Relaxed structures from a DFT study of Si on N's site at the coherent twin boundary on (111) in BN (F-43m)

They can include metastable forms and reference structures, such as a clean host or a free molecule. Learned potentials proposed many of the starting structures, and made any amorphous part.

A guest at one site (B192N191Si, charge -1), relaxed in r2SCAN:
384
Lattice="7.6573 -4.4209 0 0 8.8419 0 0 0 33.382" pbc="T T T"
N 6.38 -2.21 1.526
N 0.001 0 1.525
N 2.552 -0.001 1.526
N 5.104 0 1.524
N 7.656 0 1.526
N 1.276 2.21 1.526
N 3.829 2.21 1.526
N 6.382 2.211 1.526
N 2.552 4.42 1.525
N 5.105 4.421 1.526
N 1.276 6.63 1.526
N 3.828 6.63 1.526
B 5.105 -2.948 2.054
B 7.656 -2.947 2.052
B 3.828 -0.738 2.052
B 6.378 -0.736 2.052
B 2.552 1.473 2.053
B 5.105 1.474 2.052
B 1.275 3.684 2.052
B 3.829 3.684 2.052
B 6.383 3.685 2.052
B 0 5.894 2.054
B 2.552 5.891 2.052
B 1.276 8.104 2.052
N 5.105 -2.948 3.607
N 7.655 -2.946 3.601
N 3.828 -0.739 3.601
N 6.376 -0.734 3.601
N 2.552 1.473 3.603
N 5.106 1.475 3.601
N 1.274 3.685 3.601
N 3.831 3.685 3.601
N 6.386 3.687 3.601
N 0 5.894 3.607
N 2.552 5.889 3.601
N 1.276 8.102 3.601
B 6.383 -3.683 4.134
B 5.102 -1.473 4.134
B 7.649 -1.469 4.125
B 1.274 0.735 4.13
B 3.83 0.735 4.13
B 6.379 0.738 4.134
B 2.552 2.949 4.13
B 5.112 2.952 4.125
B 1.275 5.155 4.134
B 3.829 5.155 4.134
B 0.002 7.369 4.134
B 2.552 7.359 4.125
N 6.383 -3.681 5.688
N 5.1 -1.473 5.688
N 7.642 -1.465 5.666
N 1.272 0.734 5.673
N 3.833 0.734 5.673
N 6.378 0.74 5.688
N 2.552 2.952 5.673
N 5.12 2.956 5.666
N 1.274 5.154 5.688
N 3.83 5.154 5.688
N 0.004 7.368 5.688
N 2.552 7.35 5.666
B 6.376 -2.206 6.214
B 0.005 0.003 6.219
B 2.552 -0.026 6.188
B 5.1 0.003 6.219
B 7.65 0.002 6.214
B 1.254 2.223 6.188
B 3.85 2.223 6.188
B 6.386 2.215 6.214
B 2.552 4.415 6.219
B 5.111 4.422 6.214
B 1.278 6.624 6.214
B 3.827 6.624 6.214
N 2.552 -0.041 7.704
N 1.24 2.231 7.704
N 3.864 2.231 7.704
N 6.373 -2.205 7.771
N 0.005 0.003 7.78
N 5.099 0.003 7.78
N 7.648 0.004 7.771
N 6.389 2.216 7.771
N 2.552 4.414 7.78
N 5.114 4.425 7.771
N 1.277 6.621 7.771
N 3.827 6.621 7.771
B 2.552 1.473 8.088
B 5.105 -2.948 8.307
B 7.652 -2.935 8.305
B 3.82 -0.748 8.305
B 6.373 -0.732 8.31
B 5.11 1.486 8.305
B 1.263 3.682 8.305
B 3.842 3.682 8.305
B 6.389 3.688 8.31
B 0 5.894 8.307
B 2.552 5.885 8.31
B 1.284 8.094 8.305
N 5.105 -2.948 9.889
N 7.581 -2.935 9.891
N 3.855 -0.81 9.891
N 6.372 -0.732 9.888
Si 2.552 1.473 9.897
N 5.181 1.486 9.891
N 1.227 3.744 9.891
N 3.878 3.744 9.891
N 6.39 3.689 9.888
N 0 5.894 9.889
N 2.552 5.884 9.888
N 1.249 8.032 9.891
B 6.35 -2.207 10.41
B 0.002 0.001 10.41
B 5.102 0.001 10.41
B 7.638 0.024 10.41
B 6.412 2.214 10.41
B 2.552 4.418 10.41
B 5.123 4.445 10.41
B 1.264 6.602 10.41
B 3.84 6.602 10.41
B 2.552 -0.208 10.498
B 1.096 2.314 10.498
B 4.009 2.314 10.498
N 6.369 -2.205 11.997
N 0.003 0.002 11.988
N 5.101 0.002 11.988
N 7.647 0.007 11.997
N 6.392 2.216 11.997
N 2.552 4.417 11.988
N 5.115 4.428 11.997
N 1.275 6.618 11.997
N 3.829 6.618 11.997
N 2.552 -0.052 12.057
N 1.231 2.236 12.057
N 3.874 2.236 12.057
B 6.383 -3.679 12.507
B 5.099 -1.475 12.506
B 7.639 -1.464 12.541
B 1.274 0.735 12.516
B 3.831 0.735 12.516
B 6.379 0.742 12.507
B 2.552 2.95 12.516
B 5.123 2.957 12.541
B 1.272 5.153 12.506
B 3.832 5.153 12.506
B 2.552 7.347 12.541
B 0.006 7.367 12.506
N 6.384 -3.681 14.086
N 5.1 -1.473 14.086
N 7.642 -1.465 14.107
N 1.274 0.735 14.094
N 3.831 0.735 14.094
N 6.378 0.739 14.086
N 2.552 2.95 14.094
N 5.12 2.956 14.107
N 1.275 5.153 14.086
N 3.829 5.153 14.086
N 0.004 7.369 14.086
N 2.552 7.35 14.107
B 5.105 -2.948 14.596
B 7.655 -2.945 14.604
B 3.827 -0.74 14.604
B 6.374 -0.733 14.606
B 2.552 1.473 14.599
B 5.107 1.476 14.604
B 1.273 3.684 14.604
B 3.832 3.684 14.604
B 6.388 3.688 14.606
B 0 5.894 14.596
B 2.552 5.886 14.606
B 1.277 8.102 14.604
N 5.105 -2.948 16.171
N 7.656 -2.947 16.176
N 3.828 -0.738 16.176
N 6.376 -0.734 16.177
N 2.552 1.473 16.174
N 5.105 1.474 16.176
N 1.275 3.684 16.176
N 3.829 3.684 16.176
N 6.385 3.686 16.177
N 0 5.894 16.171
N 2.552 5.889 16.177
N 1.276 8.104 16.176
B 6.38 -2.21 16.686
B 0.001 0.001 16.689
B 2.552 -0.001 16.686
B 5.103 0.001 16.689
B 7.656 0 16.686
B 1.276 2.21 16.686
B 3.829 2.21 16.686
B 6.382 2.211 16.686
B 2.552 4.419 16.689
B 5.106 4.421 16.686
B 1.276 6.63 16.686
B 3.828 6.63 16.686
N 6.38 -2.211 18.256
N 0.001 0 18.258
N 2.552 0 18.257
N 5.104 0 18.258
N 7.656 0 18.256
N 1.276 2.21 18.257
N 3.828 2.21 18.257
N 6.381 2.21 18.256
N 2.552 4.42 18.258
N 5.105 4.421 18.256
N 1.276 6.63 18.256
N 3.828 6.63 18.256
B 6.381 -3.684 18.77
B 2.552 -1.474 18.769
B 5.104 -1.474 18.77
B 1.276 0.737 18.77
B 3.828 0.737 18.77
B 6.381 0.737 18.77
B -0.001 2.947 18.769
B 2.552 2.947 18.77
B 5.105 2.947 18.769
B 1.276 5.157 18.77
B 3.828 5.157 18.77
B 0 7.368 18.77
N 6.381 -3.684 20.338
N 2.552 -1.474 20.338
N 5.104 -1.474 20.338
N 1.276 0.737 20.338
N 3.828 0.737 20.338
N 6.381 0.737 20.338
N 0 2.947 20.338
N 2.552 2.947 20.338
N 5.105 2.947 20.338
N 1.276 5.157 20.338
N 3.828 5.157 20.338
N 0 7.368 20.338
B 5.105 -2.948 20.853
B 1.276 -0.737 20.853
B 3.828 -0.737 20.853
B 6.381 -0.737 20.852
B 0 1.473 20.853
B 2.552 1.473 20.853
B 5.105 1.473 20.853
B 1.276 3.684 20.853
B 3.828 3.684 20.853
B 6.381 3.684 20.852
B 0 5.894 20.853
B 2.552 5.894 20.852
N 5.105 -2.948 22.418
N 1.276 -0.737 22.418
N 3.828 -0.737 22.418
N 6.381 -0.737 22.418
N 0 1.473 22.418
N 2.552 1.473 22.419
N 5.105 1.473 22.418
N 1.276 3.684 22.418
N 3.828 3.684 22.418
N 6.381 3.684 22.418
N 0 5.894 22.418
N 2.552 5.894 22.418
B 3.828 -2.211 22.935
B 6.381 -2.211 22.935
B 0 0 22.935
B 2.552 0 22.935
B 5.105 0 22.935
B 1.276 2.21 22.935
B 3.828 2.21 22.935
B 6.381 2.21 22.935
B 0 4.421 22.935
B 2.552 4.421 22.935
B 5.105 4.421 22.935
B 1.276 6.631 22.935
N 3.828 -2.211 24.498
N 6.381 -2.211 24.498
N 0 0 24.498
N 2.552 0 24.498
N 5.105 0 24.498
N 1.276 2.21 24.498
N 3.828 2.21 24.498
N 6.381 2.21 24.498
N 0 4.421 24.498
N 2.552 4.421 24.498
N 5.105 4.421 24.498
N 1.276 6.631 24.498
B 6.381 -3.684 25.02
B 2.552 -1.474 25.02
B 5.105 -1.474 25.02
B 1.276 0.736 25.02
B 3.828 0.736 25.02
B 6.381 0.736 25.02
B 0 2.947 25.02
B 2.552 2.947 25.02
B 5.105 2.947 25.02
B 1.276 5.157 25.02
B 3.828 5.157 25.02
B 0 7.368 25.02
N 6.381 -3.684 26.594
N 2.552 -1.474 26.594
N 5.105 -1.474 26.594
N 1.276 0.737 26.594
N 3.828 0.737 26.594
N 6.381 0.737 26.594
N 0 2.947 26.594
N 2.552 2.947 26.594
N 5.105 2.947 26.594
N 1.276 5.157 26.594
N 3.828 5.157 26.594
N 0 7.368 26.594
B 3.828 -2.211 27.117
B 6.381 -2.211 27.117
B 0 0 27.117
B 2.552 0 27.117
B 5.105 0 27.117
B 1.276 2.21 27.117
B 3.828 2.21 27.117
B 6.381 2.21 27.117
B 0 4.421 27.117
B 2.552 4.421 27.117
B 5.105 4.421 27.117
B 1.276 6.631 27.117
N 3.828 -2.211 28.674
N 6.381 -2.211 28.674
N 0 0 28.675
N 2.552 0 28.674
N 5.105 0 28.675
N 1.276 2.21 28.674
N 3.828 2.21 28.674
N 6.381 2.21 28.674
N 0 4.421 28.674
N 2.552 4.421 28.674
N 5.105 4.421 28.674
N 1.276 6.631 28.674
B 5.105 -2.948 29.196
B 1.276 -0.737 29.196
B 3.828 -0.737 29.196
B 6.381 -0.737 29.196
B 0 1.473 29.196
B 2.552 1.473 29.196
B 5.105 1.473 29.196
B 1.276 3.684 29.196
B 3.828 3.684 29.196
B 6.381 3.684 29.196
B 0 5.894 29.196
B 2.552 5.894 29.196
N 5.105 -2.948 30.753
N 1.276 -0.737 30.753
N 3.828 -0.737 30.753
N 6.381 -0.737 30.753
N 0 1.473 30.753
N 2.552 1.473 30.753
N 5.105 1.473 30.753
N 1.276 3.684 30.753
N 3.828 3.684 30.753
N 6.381 3.684 30.753
N 0 5.894 30.753
N 2.552 5.894 30.753
B 6.381 -3.684 31.276
B 2.552 -1.474 31.276
B 5.104 -1.474 31.276
B 1.276 0.737 31.276
B 3.828 0.737 31.276
B 6.381 0.737 31.276
B 0 2.947 31.276
B 2.552 2.947 31.276
B 5.105 2.947 31.276
B 1.276 5.157 31.276
B 3.828 5.157 31.276
B 0 7.368 31.276
N 6.381 -3.684 32.831
N 2.552 -1.474 32.831
N 5.104 -1.474 32.831
N 1.276 0.737 32.83
N 3.828 0.737 32.83
N 6.381 0.737 32.831
N -0.001 2.947 32.831
N 2.552 2.947 32.83
N 5.105 2.947 32.831
N 1.276 5.157 32.831
N 3.828 5.157 32.831
N 0 7.368 32.831
B 6.38 -2.211 33.356
B 0 0 33.355
B 2.552 0 33.356
B 5.104 0 33.355
B 1.276 2.21 33.356
B 3.828 2.21 33.356
B 6.381 2.21 33.356
B -0.001 4.421 33.356
B 2.552 4.42 33.355
B 5.105 4.421 33.356
B 1.276 6.631 33.356
B 3.828 6.631 33.356

A guest at one site (B192N191Si, charge -1), relaxed in r2SCAN:
384
Lattice="7.6573 -4.4209 0 0 8.8419 0 0 0 33.382" pbc="T T T"
N 3.824 -2.208 1.517
N 6.379 -2.21 1.518
N 0 0 1.52
N 2.555 0.001 1.518
N 5.105 0 1.524
N 1.279 2.211 1.518
N 3.834 2.213 1.517
N 6.382 2.208 1.518
N 0 4.415 1.517
N 2.553 4.421 1.524
N 5.103 4.422 1.518
N 1.276 6.629 1.518
B 5.097 -2.943 2.042
B 1.278 -0.738 2.047
B 0 1.476 2.047
B 2.56 1.478 2.042
B 6.38 3.683 2.047
B 0 5.886 2.042
B 3.827 -0.735 2.051
B 6.381 -0.739 2.051
B 5.107 1.474 2.051
B 1.277 3.682 2.051
B 3.831 3.686 2.051
B 2.55 5.895 2.051
N 5.09 -2.939 3.583
N 1.281 -0.74 3.592
N 3.827 -0.734 3.605
N 6.38 -0.74 3.605
N 0 1.479 3.592
N 2.568 1.482 3.583
N 5.109 1.474 3.605
N 1.278 3.681 3.605
N 3.831 3.687 3.605
N 6.377 3.681 3.592
N 0 5.877 3.583
N 2.549 5.895 3.605
B 6.359 -3.671 4.107
B 2.55 -1.472 4.135
B 5.1 -1.472 4.131
B 1.299 0.75 4.107
B 3.833 0.741 4.131
B 6.383 0.731 4.131
B 0 2.944 4.135
B 2.558 2.949 4.131
B 5.108 2.949 4.135
B 1.275 5.152 4.131
B 3.825 5.162 4.131
B 0 7.342 4.107
N 6.344 -3.662 5.624
N 1.314 0.759 5.624
N 0 7.325 5.624
N 2.552 -1.473 5.695
N 5.099 -1.47 5.689
N 3.835 0.74 5.689
N 6.381 0.73 5.689
N 0 2.946 5.695
N 5.106 2.948 5.695
N 2.559 2.951 5.689
N 1.277 5.151 5.689
N 3.822 5.161 5.689
B 0 0 5.997
B 3.828 -2.21 6.224
B 6.377 -2.206 6.22
B 2.559 0.002 6.22
B 5.105 0 6.218
B 1.281 2.215 6.22
B 3.829 2.211 6.224
B 6.38 2.204 6.22
B 0 4.42 6.224
B 2.553 4.421 6.218
B 5.099 4.423 6.22
B 1.278 6.625 6.22
N 3.834 -2.213 7.789
N 6.347 -2.142 7.794
Si 0 0 7.788
N 2.63 -0.005 7.794
N 5.105 0 7.786
N 6.339 2.146 7.794
N 3.824 2.207 7.789
N 1.311 2.28 7.794
N 0 4.427 7.789
N 2.553 4.421 7.786
N 5.028 4.416 7.794
N 1.319 6.567 7.794
B 5.103 -2.946 8.319
B 3.86 -0.736 8.309
B 6.365 -0.71 8.309
B 5.09 1.446 8.309
B 2.555 1.475 8.319
B 1.293 3.711 8.309
B 3.798 3.685 8.309
B 0 5.892 8.319
B 2.567 5.867 8.309
B 1.457 -0.841 8.394
B 0 1.682 8.395
B 6.201 3.58 8.395
N 5.111 -2.951 9.91
N 3.841 -0.74 9.908
N 6.378 -0.724 9.908
N 2.547 1.47 9.91
N 5.096 1.465 9.908
N 1.28 3.697 9.908
N 3.817 3.681 9.908
N 0 5.901 9.91
N 2.562 5.886 9.908
N 1.32 -0.762 9.966
N 0 1.524 9.966
N 6.338 3.659 9.966
B 3.835 -2.214 10.422
B 6.382 -2.197 10.444
B 0 0 10.425
B 2.565 -0.007 10.444
B 5.105 0 10.428
B 1.276 2.224 10.444
B 3.822 2.207 10.422
B 6.369 2.204 10.444
B 0 4.428 10.422
B 2.553 4.421 10.428
B 5.093 4.414 10.444
B 1.289 6.625 10.444
N 3.829 -2.21 12.002
N 6.374 -2.204 12.014
N 0 0 12.006
N 2.562 0.003 12.013
N 5.105 0 12.005
N 1.284 2.217 12.014
N 3.829 2.211 12.002
N 6.38 2.201 12.013
N 0 4.421 12.002
N 2.553 4.421 12.005
N 5.096 4.424 12.013
N 1.278 6.622 12.013
B 6.379 -3.683 12.516
B 2.554 -1.475 12.518
B 5.102 -1.472 12.519
B 1.279 0.738 12.516
B 3.832 0.738 12.519
B 6.381 0.734 12.519
B 0 2.949 12.518
B 2.555 2.949 12.519
B 5.103 2.946 12.518
B 1.277 5.155 12.519
B 3.826 5.159 12.519
B 0 7.366 12.516
N 6.381 -3.684 14.09
N 2.553 -1.474 14.091
N 5.103 -1.473 14.092
N 1.277 0.737 14.09
N 3.831 0.738 14.092
N 6.382 0.734 14.092
N 0 2.948 14.091
N 2.555 2.948 14.092
N 5.105 2.947 14.091
N 1.276 5.155 14.092
N 3.827 5.159 14.092
N 0 7.367 14.09
B 5.104 -2.947 14.602
B 1.277 -0.737 14.601
B 3.829 -0.736 14.603
B 6.381 -0.737 14.603
B 0 1.474 14.601
B 2.554 1.474 14.602
B 5.106 1.473 14.603
B 1.277 3.684 14.603
B 3.829 3.685 14.603
B 6.381 3.684 14.601
B 0 5.893 14.602
B 2.552 5.894 14.603
N 5.105 -2.947 16.173
N 1.277 -0.737 16.172
N 3.829 -0.737 16.173
N 6.381 -0.737 16.173
N 0 1.474 16.172
N 2.553 1.474 16.173
N 5.106 1.474 16.173
N 1.277 3.684 16.173
N 3.829 3.684 16.173
N 6.381 3.684 16.172
N 0 5.894 16.173
N 2.552 5.895 16.173
B 3.829 -2.21 16.686
B 6.381 -2.211 16.685
B 0 0 16.685
B 2.553 0 16.685
B 5.105 0 16.686
B 1.277 2.21 16.685
B 3.829 2.211 16.686
B 6.382 2.211 16.685
B 0 4.421 16.686
B 2.553 4.421 16.686
B 5.105 4.421 16.685
B 1.276 6.631 16.685
N 3.829 -2.21 18.254
N 6.381 -2.211 18.254
N 0 0 18.253
N 2.553 0 18.254
N 5.105 0 18.254
N 1.277 2.21 18.254
N 3.829 2.21 18.254
N 6.382 2.211 18.254
N 0 4.421 18.254
N 2.553 4.421 18.254
N 5.105 4.421 18.254
N 1.276 6.631 18.254
B 6.381 -3.684 18.768
B 2.553 -1.474 18.768
B 5.105 -1.474 18.768
B 1.276 0.737 18.768
B 3.829 0.737 18.768
B 6.381 0.737 18.768
B 0 2.947 18.768
B 2.553 2.947 18.768
B 5.105 2.947 18.768
B 1.277 5.158 18.768
B 3.829 5.158 18.768
B 0 7.368 18.768
N 6.381 -3.684 20.334
N 2.553 -1.474 20.334
N 5.105 -1.474 20.334
N 1.277 0.737 20.334
N 3.829 0.737 20.334
N 6.381 0.737 20.334
N 0 2.947 20.334
N 2.553 2.947 20.334
N 5.105 2.947 20.334
N 1.277 5.158 20.334
N 3.829 5.158 20.334
N 0 7.368 20.334
B 5.105 -2.947 20.851
B 1.277 -0.737 20.851
B 3.829 -0.737 20.851
B 6.381 -0.737 20.851
B 0 1.474 20.851
B 2.553 1.474 20.851
B 5.105 1.474 20.851
B 1.277 3.684 20.851
B 3.829 3.684 20.851
B 6.381 3.684 20.851
B 0 5.895 20.851
B 2.553 5.895 20.851
N 5.105 -2.947 22.414
N 1.277 -0.737 22.414
N 3.829 -0.737 22.414
N 6.381 -0.737 22.414
N 0 1.474 22.414
N 2.553 1.474 22.414
N 5.105 1.474 22.414
N 1.277 3.684 22.414
N 3.829 3.684 22.414
N 6.381 3.684 22.414
N 0 5.895 22.414
N 2.553 5.895 22.414
B 3.829 -2.211 22.932
B 6.381 -2.211 22.932
B 0 0 22.932
B 2.553 0 22.932
B 5.105 0 22.932
B 1.277 2.21 22.932
B 3.829 2.21 22.932
B 6.381 2.21 22.932
B 0 4.421 22.932
B 2.553 4.421 22.932
B 5.105 4.421 22.932
B 1.277 6.631 22.932
N 3.829 -2.211 24.493
N 6.381 -2.211 24.493
N 0 0 24.493
N 2.553 0 24.493
N 5.105 0 24.493
N 1.277 2.21 24.493
N 3.829 2.21 24.493
N 6.381 2.21 24.493
N 0 4.421 24.493
N 2.553 4.421 24.493
N 5.105 4.421 24.493
N 1.277 6.631 24.493
B 6.381 -3.684 25.017
B 2.553 -1.474 25.017
B 5.105 -1.474 25.017
B 1.277 0.737 25.017
B 3.829 0.737 25.017
B 6.381 0.737 25.017
B 0 2.947 25.017
B 2.553 2.947 25.017
B 5.105 2.947 25.017
B 1.277 5.158 25.017
B 3.829 5.158 25.017
B 0 7.368 25.017
N 6.381 -3.684 26.589
N 2.553 -1.474 26.589
N 5.105 -1.474 26.589
N 1.277 0.737 26.589
N 3.829 0.737 26.589
N 6.381 0.737 26.589
N 0 2.947 26.589
N 2.553 2.947 26.589
N 5.105 2.947 26.589
N 1.277 5.158 26.589
N 3.829 5.158 26.589
N 0 7.368 26.589
B 3.829 -2.211 27.113
B 6.381 -2.211 27.113
B 0 0 27.113
B 2.553 0 27.113
B 5.105 0 27.113
B 1.277 2.21 27.113
B 3.829 2.21 27.113
B 6.381 2.21 27.113
B 0 4.421 27.113
B 2.553 4.421 27.113
B 5.105 4.421 27.113
B 1.276 6.631 27.113
N 3.829 -2.211 28.669
N 6.381 -2.211 28.669
N 0 0 28.668
N 2.553 0 28.669
N 5.105 0 28.669
N 1.277 2.21 28.669
N 3.829 2.21 28.669
N 6.381 2.21 28.669
N 0 4.421 28.669
N 2.553 4.421 28.669
N 5.105 4.421 28.669
N 1.276 6.631 28.669
B 5.105 -2.947 29.193
B 1.276 -0.737 29.192
B 3.829 -0.737 29.192
B 6.381 -0.737 29.192
B 0 1.473 29.192
B 2.553 1.474 29.193
B 5.105 1.474 29.192
B 1.277 3.684 29.192
B 3.829 3.684 29.192
B 6.382 3.684 29.192
B 0 5.894 29.193
B 2.553 5.894 29.192
N 5.105 -2.947 30.747
N 1.276 -0.737 30.747
N 3.829 -0.737 30.747
N 6.381 -0.737 30.747
N 0 1.473 30.747
N 2.553 1.474 30.747
N 5.105 1.474 30.747
N 1.277 3.684 30.747
N 3.829 3.684 30.747
N 6.382 3.684 30.747
N 0 5.894 30.747
N 2.553 5.895 30.747
B 6.381 -3.684 31.272
B 2.552 -1.473 31.271
B 5.105 -1.473 31.272
B 1.277 0.737 31.272
B 3.829 0.737 31.272
B 6.381 0.736 31.272
B 0 2.947 31.271
B 2.553 2.947 31.272
B 5.106 2.947 31.271
B 1.277 5.157 31.272
B 3.829 5.158 31.272
B 0 7.368 31.272
N 6.381 -3.684 32.824
N 2.552 -1.473 32.823
N 5.104 -1.473 32.825
N 1.277 0.737 32.824
N 3.83 0.737 32.825
N 6.381 0.736 32.825
N 0 2.946 32.823
N 2.554 2.948 32.825
N 5.106 2.948 32.823
N 1.277 5.157 32.825
N 3.828 5.158 32.825
N 0 7.368 32.824
B 3.826 -2.209 33.35
B 6.381 -2.21 33.351
B 0 0 33.352
B 2.553 0 33.351
B 5.105 0 33.352
B 1.277 2.211 33.351
B 3.831 2.212 33.35
B 6.381 2.21 33.351
B 0 4.418 33.35
B 2.553 4.421 33.352
B 5.105 4.421 33.351
B 1.276 6.631 33.351
